Relaxed structures: Fm-3m CdF2(111) on P-3m1 CaMg2As2(0001)

4 cells of CdF2(111) on 3 of CaMg2As2(0001), with [1-10] along [1-100]; the film is strained by −1.3% and −1.3% in the plane and +1.9% along its normal. The learned potential PET-MAD placed the film on the substrate, for up to three pairs of terminations. DFT then relaxed up to 6 Å on each side of the interface, with the rest of the substrate held and the rest of the film rigid, and the same atoms of each slab alone.

The interface (18 As, 9 Ca, 24 Cd, 48 F and 18 Mg atoms), relaxed in r2SCAN+rVV10:
117
Lattice="0 7.5092 0 -6.5032 -3.7546 0 0 0 53.76" pbc="T T F"
Mg -4.338 -2.499 7.452
Mg -2.171 1.256 7.452
Mg -0.003 5.011 7.452
As -2.17 -1.248 8.071
As -4.337 2.506 8.071
As -0.002 2.506 8.071
Ca -6.5 -3.75 9.905
Ca -4.332 0.004 9.905
Ca -2.164 3.759 9.905
As -4.335 -2.504 11.653
As -2.167 1.251 11.653
As 0 5.006 11.653
Mg -2.168 -1.252 12.471
Mg -4.335 2.503 12.471
Mg 0 2.503 12.471
Mg -4.335 -2.503 14.373
Mg -2.168 1.251 14.373
Mg 0 5.006 14.373
As -2.168 -1.252 15.192
As -4.335 2.503 15.192
As 0 2.503 15.192
Ca -4.335 0 16.972
Ca 0 0 16.972
Ca -2.168 3.755 16.972
As -4.335 -2.503 18.752
As -2.168 1.251 18.752
As 0 5.006 18.752
Mg -2.168 -1.252 19.57
Mg -4.335 2.503 19.57
Mg 0 2.503 19.57
Mg -4.335 -2.503 21.473
Mg -2.168 1.251 21.473
Mg 0 5.006 21.473
As -6.498 -1.239 22.29
As -4.35 2.503 22.29
As -2.161 6.248 22.289
Ca -4.351 -0.061 24.078
Ca -6.445 3.776 24.08
Ca -2.218 3.803 24.079
As -2.172 1.256 25.461
As -4.34 -2.499 26.12
As -0.008 5.015 26.088
Mg -2.147 -1.04 26.643
Mg -4.178 2.38 26.638
Mg -0.197 2.434 26.639
F -1.585 -0.469 28.445
F -3.983 1.608 28.439
F -0.972 2.656 28.434
Cd -0.026 5.02 28.823
F -4.367 -2.462 29.422
Cd -3.414 -0.499 29.682
Cd -0.04 1.106 29.687
Cd -3.151 3.231 29.685
F -5.553 -0.253 30.233
F -5.668 2.888 30.206
F -1.845 4.945 30.217
F -2.193 1.287 30.483
F -6.446 -2.466 31.912
F -3.304 -0.671 31.91
F -3.332 3.226 31.916
F -0.028 5.045 32.229
Cd -5.457 -0.57 32.747
Cd -2.194 1.284 32.782
Cd -5.458 3.142 32.76
Cd -2.17 5.036 32.752
F -4.294 1.278 33.55
F -1.145 3.104 33.547
F -4.362 -2.467 33.555
F -1.143 -0.532 33.553
F -5.446 -0.592 35.107
F -2.194 1.285 35.107
F -5.446 3.162 35.107
F -2.194 5.04 35.107
Cd -4.362 -2.47 35.907
Cd -1.111 -0.593 35.907
Cd -4.362 1.284 35.907
Cd -1.111 3.161 35.907
F -3.278 -0.593 36.707
F -0.026 1.284 36.707
F -3.278 3.162 36.707
F -0.026 5.039 36.707
F -4.362 -2.47 38.27
F -1.11 -0.592 38.27
F -4.362 1.285 38.27
F -1.11 3.162 38.27
Cd -3.278 -0.593 39.07
Cd -0.027 1.284 39.07
Cd -3.278 3.161 39.07
Cd -0.027 5.039 39.07
F -5.446 -0.593 39.87
F -2.194 1.284 39.87
F -5.446 3.162 39.87
F -2.194 5.039 39.87
F -3.277 -0.591 41.417
F -0.025 1.286 41.417
F -3.277 3.163 41.417
F -0.025 5.04 41.417
Cd -5.444 -0.592 42.218
Cd -2.193 1.285 42.218
Cd -5.444 3.162 42.218
Cd -2.193 5.04 42.218
F -4.36 -2.469 43.003
F -1.109 -0.591 43.003
F -4.36 1.286 43.003
F -1.109 3.163 43.003
F -5.444 -0.593 44.551
F -2.193 1.284 44.551
F -5.444 3.162 44.551
F -2.193 5.039 44.551
Cd -4.358 -2.47 45.37
Cd -1.107 -0.592 45.37
Cd -4.358 1.285 45.37
Cd -1.107 3.162 45.37
F -3.275 -0.591 46.178
F -0.024 1.286 46.178
F -3.275 3.163 46.178
F -0.024 5.041 46.178

The strained slab of Fm-3m CdF2(111) alone (24 Cd and 48 F atoms), relaxed in r2SCAN+rVV10:
72
Lattice="0 7.5092 0 -6.5032 -3.7546 0 0 0 30.72" pbc="T T F"
F -4.366 -2.463 6.677
F -1.114 -0.585 6.679
F -4.365 1.292 6.679
F -1.114 3.169 6.678
Cd -3.282 -0.586 7.489
Cd -0.03 1.292 7.49
Cd -3.282 3.169 7.489
Cd -0.03 5.046 7.489
F -5.449 -0.585 8.286
F -2.198 1.292 8.286
F -5.45 3.168 8.286
F -2.198 5.046 8.286
F -3.282 -0.585 9.836
F -0.031 1.292 9.838
F -3.281 3.17 9.837
F -0.029 5.047 9.837
Cd -5.45 -0.585 10.636
Cd -2.199 1.292 10.636
Cd -5.449 3.17 10.636
Cd -2.198 5.047 10.636
F -4.366 -2.462 11.431
F -1.114 -0.584 11.431
F -4.367 1.292 11.431
F -1.115 3.169 11.431
F -5.45 -0.585 12.981
F -2.199 1.292 12.981
F -5.45 3.169 12.981
F -2.199 5.046 12.981
Cd -4.367 -2.464 13.781
Cd -1.116 -0.586 13.781
Cd -4.367 1.291 13.781
Cd -1.116 3.168 13.781
F -3.283 -0.586 14.581
F -0.031 1.291 14.581
F -3.283 3.168 14.581
F -0.031 5.046 14.581
F -4.367 -2.463 16.144
F -1.115 -0.585 16.144
F -4.367 1.292 16.144
F -1.115 3.169 16.144
Cd -3.283 -0.586 16.944
Cd -0.032 1.291 16.944
Cd -3.283 3.168 16.944
Cd -0.032 5.046 16.944
F -5.451 -0.586 17.744
F -2.199 1.291 17.744
F -5.451 3.168 17.744
F -2.199 5.046 17.744
F -3.282 -0.585 19.291
F -0.03 1.293 19.291
F -3.282 3.17 19.291
F -0.03 5.047 19.291
Cd -5.449 -0.585 20.092
Cd -2.198 1.292 20.092
Cd -5.449 3.169 20.092
Cd -2.198 5.046 20.092
F -4.365 -2.462 20.877
F -1.113 -0.585 20.877
F -4.365 1.293 20.877
F -1.113 3.17 20.877
F -5.449 -0.586 22.425
F -2.198 1.291 22.425
F -5.449 3.169 22.425
F -2.198 5.046 22.425
Cd -4.363 -2.463 23.244
Cd -1.112 -0.585 23.244
Cd -4.363 1.292 23.244
Cd -1.112 3.169 23.244
F -3.28 -0.584 24.052
F -0.028 1.293 24.052
F -3.28 3.17 24.052
F -0.028 5.048 24.052
